Relaxed crystal structures

V2MoO8 (Cmm2), relaxed in r2SCAN+rVV10:
{"group": "Cmm2", "cell": {"a": 3.64, "b": 19.148, "c": 4.061}, "sites": [["V", "4e", 0, 0.1878, 0], ["Mo", "2a", 0, 0, 0.0236], ["O", "2a", 0, 0, 0.6059], ["O", "2b", 0, 0.5, 0.1215], ["O", "4e", 0, 0.0978, 0.0991], ["O", "4e", 0, 0.1869, 0.6099], ["O", "4e", 0, 0.291, 0.0839]]}

V2MoO8 (P1), relaxed in r2SCAN+rVV10:
{"group": "P1", "cell": {"a": 3.659, "b": 9.57, "c": 4.136, "alpha": 90.16, "beta": 89.47, "gamma": 101.01}, "sites": [["Mo", "1a", 0.04, 0.012, 0.09], ["V", "1a", 0.1642, 0.3918, 0.1099], ["V", "1a", 0.7845, 0.6338, 0.8981], ["O", "1a", 0.0278, 0.0125, 0.5003], ["O", "1a", 0.5116, 0.0132, 0.9886], ["O", "1a", 0.0795, 0.2095, 0.0083], ["O", "1a", 0.8831, 0.816, 0.0062], ["O", "1a", 0.1609, 0.3899, 0.4916], ["O", "1a", 0.7889, 0.6376, 0.5164], ["O", "1a", 0.2675, 0.5965, -0.0057], ["O", "1a", 0.6844, 0.4301, 0.0125]]}

V2MoO8 (P-3m1), relaxed in r2SCAN+rVV10:
{"group": "P-3m1", "cell": {"a": 5.56, "c": 5.471}, "sites": [["V", "2d", "1/3", "2/3", 0.3025], ["Mo", "1a", 0, 0, 0], ["O", "2d", "1/3", "2/3", 0.5932], ["O", "6i", 0.1608, 0.8392, 0.1987]]}

V2MoO8 (P1), relaxed in r2SCAN+rVV10:
{"group": "P1", "cell": {"a": 8.046, "b": 5.8, "c": 4.409, "alpha": 88.68, "beta": 102.86, "gamma": 65.34}, "sites": [["Mo", "1a", 0.974, 0.02, 0.212], ["V", "1a", 0.5232, 0.2787, 0.6629], ["V", "1a", 0.4039, 0.8515, 0.9549], ["O", "1a", 0.945, 0.2591, 0.4353], ["O", "1a", 1.003, 0.7654, 0.4476], ["O", "1a", 0.761, 0.1108, 0.8729], ["O", "1a", 0.1973, 0.9413, 0.0891], ["O", "1a", 0.5215, 0.2852, 0.3016], ["O", "1a", 0.4219, 0.6021, 0.7238], ["O", "1a", 0.3885, 0.1131, 0.7175], ["O", "1a", 0.5849, 0.759, 0.2381]]}

V2MoO8 (P1), relaxed in r2SCAN+rVV10:
{"group": "P1", "cell": {"a": 7.558, "b": 5.618, "c": 5.41, "alpha": 90.29, "beta": 94.73, "gamma": 45.69}, "sites": [["Mo", "1a", 0.941, 0.043, 0.215], ["V", "1a", 0.5823, 0.1339, 0.629], ["V", "1a", 0.3662, 0.8234, 0.8546], ["O", "1a", 0.9964, 0.1679, 0.4699], ["O", "1a", 0.1692, 0.6219, 0.2448], ["O", "1a", 0.805, 0.9732, 0.8505], ["O", "1a", 0.0958, 0.1118, 0.9871], ["O", "1a", 0.6873, 0.0781, 0.3458], ["O", "1a", 0.3637, 0.5548, 0.6958], ["O", "1a", 0.4461, 0.9814, 0.6607], ["O", "1a", 0.5997, 0.5684, 0.0712]]}

V2MoO8 (P1), relaxed in r2SCAN+rVV10:
{"group": "P1", "cell": {"a": 8.35, "b": 5.261, "c": 4.135, "alpha": 90.27, "beta": 90.05, "gamma": 108.29}, "sites": [["Mo", "1a", 0.5, 0.132, 0.858], ["V", "1a", 0.1045, 0.2391, 0.0651], ["V", "1a", 0.8961, 0.6348, 0.8553], ["O", "1a", 0.5014, 0.1616, 0.4438], ["O", "1a", 0.5011, 0.8156, 0.9192], ["O", "1a", 0.2928, 0.1771, -0.0448], ["O", "1a", 0.7073, 0.3854, -0.0372], ["O", "1a", 0.9232, 0.973, -0.034], ["O", "1a", 0.0774, 0.5494, -0.0443], ["O", "1a", 0.11, 0.2453, 0.4487], ["O", "1a", 0.8918, 0.6348, 0.4718]]}

V2MoO8 (C2), relaxed in r2SCAN:
{"group": "C2", "cell": {"a": 8.247, "b": 7.308, "c": 5.786, "beta": 94.66}, "sites": [["V", "4c", 0.105, 0, 0.7688], ["Mo", "2a", 0, 0.533, 0], ["O", "2a", 0, 0.0795, 0], ["O", "2b", 0, 0.0542, 0.5], ["O", "4c", 0.0868, 0.3925, 0.8136], ["O", "4c", 0.0994, 0.7794, 0.8094], ["O", "4c", 0.1995, 0.5793, 0.206]]}

V2MoO8 (P1), no spin, relaxed in r2SCAN+rVV10:
{"group": "P1", "cell": {"a": 3.613, "b": 9.932, "c": 4.013, "alpha": 90.66, "beta": 90.62, "gamma": 100.5}, "sites": [["V", "1a", 0.025, 0, 0.89], ["Mo", "1a", 0.1517, 0.3767, 0.0776], ["V", "1a", 0.7849, 0.6423, 0.8869], ["O", "1a", 0.0008, 0.0065, 0.4938], ["O", "1a", 0.4857, 0.0091, -0.0204], ["O", "1a", 0.0726, 0.2021, -0.0061], ["O", "1a", 0.8763, 0.8109, -0.0328], ["O", "1a", 0.1551, 0.382, 0.5024], ["O", "1a", 0.7776, 0.6288, 0.4893], ["O", "1a", 0.2593, 0.5882, -0.0188], ["O", "1a", 0.6748, 0.4215, -0.0181]]}

V2MoO8 (P1), no spin, relaxed in r2SCAN+rVV10:
{"group": "P1", "cell": {"a": 5.211, "b": 7.731, "c": 4.035, "alpha": 74.88, "beta": 68.57, "gamma": 75.1}, "sites": [["Mo", "1a", 0, 0, 0.92], ["V", "1a", 0.7961, 0.6078, 0.4084], ["V", "1a", 0.3545, 0.3417, 0.904], ["O", "1a", 0.9649, 0.0265, 0.496], ["O", "1a", 0.2945, 0.8446, 0.902], ["O", "1a", 0.7449, 0.8395, 0.2135], ["O", "1a", 0.1615, 0.2164, 0.8261], ["O", "1a", 0.5955, 0.2056, 0.0652], ["O", "1a", 0.8143, 0.6033, 0.7964], ["O", "1a", 0.5185, 0.4886, 0.5104], ["O", "1a", 0.1289, 0.476, 0.215]]}

V2MoO8 (P1), relaxed in r2SCAN+rVV10:
{"group": "P1", "cell": {"a": 5.223, "b": 7.725, "c": 4.016, "alpha": 74.34, "beta": 68.69, "gamma": 73.71}, "sites": [["Mo", "1a", 0, 0, 0.08], ["V", "1a", 0.7861, 0.6095, 0.1993], ["V", "1a", 0.3666, 0.3429, 0.8853], ["O", "1a", 0.9684, 0.0257, 0.511], ["O", "1a", 0.2898, 0.836, 0.9759], ["O", "1a", 0.7413, 0.843, 0.2002], ["O", "1a", 0.1856, 0.2097, 0.8138], ["O", "1a", 0.615, 0.2133, 0.0543], ["O", "1a", 0.7985, 0.602, 0.8007], ["O", "1a", 0.5117, 0.4914, 0.492], ["O", "1a", 0.1232, 0.4755, 0.2042]]}
